Relaxed surfaces of BeCo2Al (Fm-3m)

Miller indices refer to the conventional cell with roughly a = 5.4 Å. A slab's termination, or an adsorbate's site, needn't be the most stable one. Unless it was free, the lattice is the bulk crystal's, which may come from another functional.

A (110) slab (7 Al, 7 Be and 14 Co atoms), relaxed in PBEsol:
28
Lattice="3.8335 0 0 0 5.4214 0 0 0 25.5205" pbc="T T F"
Al 0 2.711 6.851
Be 0 0 7.14
Co 1.917 1.282 7.059
Co 1.917 4.14 7.059
Co 0 1.39 8.9
Be 1.917 2.711 8.911
Co 0 4.032 8.9
Al 1.917 0 8.988
Be 0 0 10.825
Al 0 2.711 10.842
Co 1.917 1.367 10.853
Co 1.917 4.054 10.853
Al 1.917 0 12.76
Co 0 1.355 12.76
Be 1.917 2.711 12.76
Co 0 4.066 12.76
Be 0 0 14.695
Co 1.917 1.367 14.668
Al 0 2.711 14.678
Co 1.917 4.054 14.668
Al 1.917 0 16.533
Co 0 1.39 16.621
Be 1.917 2.711 16.609
Co 0 4.032 16.621
Be 0 0 18.381
Co 1.917 1.282 18.461
Co 1.917 4.14 18.461
Al 0 2.711 18.67

A (100) slab (6 Al, 6 Be and 12 Co atoms), relaxed in PBEsol with the first 8 atoms held:
24
Lattice="3.8335 0 0 0 3.8335 0 0 0 28.9288" pbc="T T F"
Co 1.917 0 12.431
Co 0 1.917 12.431
Be 0 0 13.787
Al 1.917 1.917 13.787
Co 1.917 0 15.142
Co 0 1.917 15.142
Al 0 0 16.497
Be 1.917 1.917 16.497
Co 1.917 0 7.09
Co 0 1.917 7.09
Be 0 0 8.379
Al 1.917 1.917 8.397
Co 1.917 0 9.74
Co 0 1.917 9.74
Al 0 0 11.09
Be 1.917 1.917 11.095
Co 1.917 0 17.861
Co 0 1.917 17.861
Be 0 0 19.191
Al 1.917 1.917 19.194
Co 1.917 0 20.624
Co 0 1.917 20.624
Be 1.917 1.917 21.655
Al 0 0 21.902

A (210) slab (18 Al, 18 Be and 36 Co atoms), relaxed in PBEsol:
72
Lattice="5.4214 0 0 0 12.1226 0 0 0 24.9303" pbc="T T F"
Co 1.502 5.573 7.226
Co 3.919 5.573 7.226
Al 2.711 3.532 7.532
Al 0 9.516 7.636
Be 0 3.813 7.748
Be 2.711 9.497 7.829
Co 1.438 7.753 8.169
Co 3.984 7.753 8.169
Co 1.211 1.879 8.28
Co 4.21 1.879 8.28
Al 2.711 0.032 8.574
Al 0 6.043 8.935
Be 0 12.104 8.889
Be 2.711 6.017 9.005
Co 1.367 10.325 9.341
Co 4.054 10.325 9.341
Co 1.383 4.219 9.462
Co 4.039 4.219 9.462
Be 2.711 2.422 10.049
Be 0 8.465 9.99
Al 2.711 8.478 10.028
Al 0 2.434 10.165
Co 1.401 0.581 10.582
Co 4.02 0.581 10.582
Co 1.362 6.668 10.695
Co 4.059 6.668 10.695
Al 0 10.913 11.196
Be 2.711 10.889 11.198
Be 0 4.835 11.279
Al 2.711 4.847 11.299
Co 1.347 9.088 11.825
Co 4.074 9.088 11.825
Co 1.369 3.038 11.915
Co 4.053 3.038 11.915
Be 0 1.212 12.465
Al 2.711 1.212 12.465
Al 0 7.274 12.465
Be 2.711 7.274 12.465
Co 1.369 11.509 13.015
Co 4.053 11.509 13.015
Co 1.347 5.459 13.105
Co 4.074 5.459 13.105
Al 2.711 9.7 13.632
Al 0 3.635 13.734
Be 2.711 3.658 13.733
Be 0 9.712 13.651
Co 1.362 7.879 14.235
Co 4.059 7.879 14.235
Co 1.401 1.844 14.349
Co 4.02 1.844 14.349
Al 0 12.113 14.766
Be 2.711 0.003 14.881
Be 0 6.082 14.941
Al 2.711 6.069 14.902
Co 1.383 10.328 15.468
Co 4.039 10.328 15.468
Co 1.367 4.222 15.59
Co 4.054 4.222 15.59
Be 2.711 8.53 15.926
Be 0 2.443 16.041
Al 0 8.504 15.995
Al 2.711 2.392 16.356
Co 1.211 0.545 16.651
Co 4.21 0.545 16.651
Co 1.438 6.794 16.761
Co 3.984 6.794 16.761
Be 2.711 5.05 17.102
Be 0 10.734 17.182
Al 0 5.031 17.294
Al 2.711 11.015 17.399
Co 1.502 8.974 17.704
Co 3.919 8.974 17.704

A (311) slab (14 Al, 14 Be and 28 Co atoms), relaxed in PBEsol:
56
Lattice="3.8335 0 0 0 12.7143 0 0 0 25.4623" pbc="T T F"
Al 0 1.165 7.032
Co 0 11.609 7.542
Co 1.917 6.027 7.729
Be 1.917 2.721 8.029
Be 0 9.229 8.074
Co 1.917 0.523 8.2
Co 0 6.98 8.342
Al 0 4.592 8.422
Al 1.917 10.833 8.584
Co 1.917 8.491 8.947
Co 0 2.328 9.016
Be 0 12.703 9.483
Be 1.917 6.374 9.716
Co 1.917 4.074 9.753
Co 0 10.396 9.9
Al 1.917 1.707 10.263
Al 0 8.115 10.367
Co 0 5.746 10.65
Co 1.917 12.091 10.669
Be 0 3.463 11.051
Be 1.917 9.805 11.105
Co 0 1.147 11.49
Co 1.917 7.513 11.568
Al 1.917 5.164 11.873
Al 0 11.564 11.937
Co 1.917 2.875 12.285
Co 0 9.26 12.373
Be 1.917 0.578 12.731
Be 0 6.935 12.731
Co 0 4.61 13.089
Co 1.917 10.995 13.177
Al 0 2.306 13.525
Al 1.917 8.706 13.59
Co 1.917 6.357 13.894
Co 0 0.008 13.972
Be 1.917 4.065 14.357
Be 0 10.408 14.411
Co 1.917 1.779 14.794
Co 0 8.124 14.812
Al 0 5.756 15.095
Al 1.917 12.164 15.199
Co 0 3.474 15.562
Be 1.917 7.496 15.746
Co 1.917 9.796 15.71
Be 0 1.167 15.979
Co 0 11.543 16.446
Co 1.917 5.379 16.515
Al 1.917 3.037 16.878
Al 0 9.278 17.04
Co 0 6.89 17.12
Co 1.917 0.633 17.262
Be 0 4.642 17.388
Be 1.917 11.149 17.433
Co 1.917 7.843 17.733
Co 0 2.262 17.92
Al 0 12.705 18.43

A (100) slab (24 Al, 24 Be and 48 Co atoms), relaxed in PBEsol with the first 32 atoms held:
96
Lattice="7.667 0 0 0 7.667 0 0 0 28.9288" pbc="T T F"
Co 1.917 0 12.431
Co 5.75 0 12.431
Co 0 1.917 12.431
Co 3.834 1.917 12.431
Co 1.917 3.834 12.431
Co 5.75 3.834 12.431
Co 0 5.75 12.431
Co 3.834 5.75 12.431
Be 0 0 13.787
Be 3.834 0 13.787
Al 1.917 1.917 13.787
Al 5.75 1.917 13.787
Be 0 3.834 13.787
Be 3.834 3.834 13.787
Al 1.917 5.75 13.787
Al 5.75 5.75 13.787
Co 1.917 0 15.142
Co 5.75 0 15.142
Co 0 1.917 15.142
Co 3.834 1.917 15.142
Co 1.917 3.834 15.142
Co 5.75 3.834 15.142
Co 0 5.75 15.142
Co 3.834 5.75 15.142
Al 0 0 16.497
Al 3.834 0 16.497
Be 1.917 1.917 16.497
Be 5.75 1.917 16.497
Al 0 3.834 16.497
Al 3.834 3.834 16.497
Be 1.917 5.75 16.497
Be 5.75 5.75 16.497
Co 2.634 0 6.949
Co 5.033 0 6.949
Co 0 2.634 6.949
Co 0 5.033 6.949
Co 3.834 2.094 7.102
Co 2.094 3.834 7.102
Co 5.573 3.834 7.102
Co 3.834 5.573 7.102
Al 1.843 1.843 8.312
Al 5.824 1.843 8.312
Al 1.843 5.824 8.312
Al 5.824 5.824 8.312
Be 0 0 8.448
Be 3.834 3.834 8.535
Be 3.834 0 8.632
Be 0 3.834 8.632
Co 1.906 0 9.731
Co 5.761 0 9.731
Co 0 1.906 9.731
Co 3.834 1.931 9.721
Co 1.931 3.834 9.721
Co 5.736 3.834 9.721
Co 3.834 5.736 9.721
Co 0 5.761 9.731
Al 0 0 11.099
Al 3.834 0 11.096
Be 1.922 1.922 11.083
Be 5.745 1.922 11.083
Al 0 3.834 11.096
Al 3.834 3.834 11.102
Be 1.922 5.745 11.083
Be 5.745 5.745 11.083
Co 1.917 0 17.86
Co 5.75 0 17.86
Co 0 1.917 17.86
Co 3.834 1.917 17.86
Co 1.917 3.834 17.86
Co 5.75 3.834 17.86
Co 0 5.75 17.86
Co 3.834 5.75 17.86
Be 0 0 19.189
Be 3.834 0 19.189
Al 1.917 1.917 19.192
Al 5.75 1.917 19.192
Be 0 3.834 19.189
Be 3.834 3.834 19.189
Al 1.917 5.75 19.192
Al 5.75 5.75 19.192
Co 1.917 0 20.621
Co 5.75 0 20.621
Co 0 1.917 20.621
Co 3.834 1.917 20.622
Co 1.917 3.834 20.622
Co 5.75 3.834 20.622
Co 0 5.75 20.621
Co 3.834 5.75 20.622
Be 1.917 1.917 21.653
Be 5.75 1.917 21.653
Be 1.917 5.75 21.653
Be 5.75 5.75 21.653
Al 0 0 21.899
Al 3.834 0 21.899
Al 0 3.834 21.899
Al 3.834 3.834 21.9
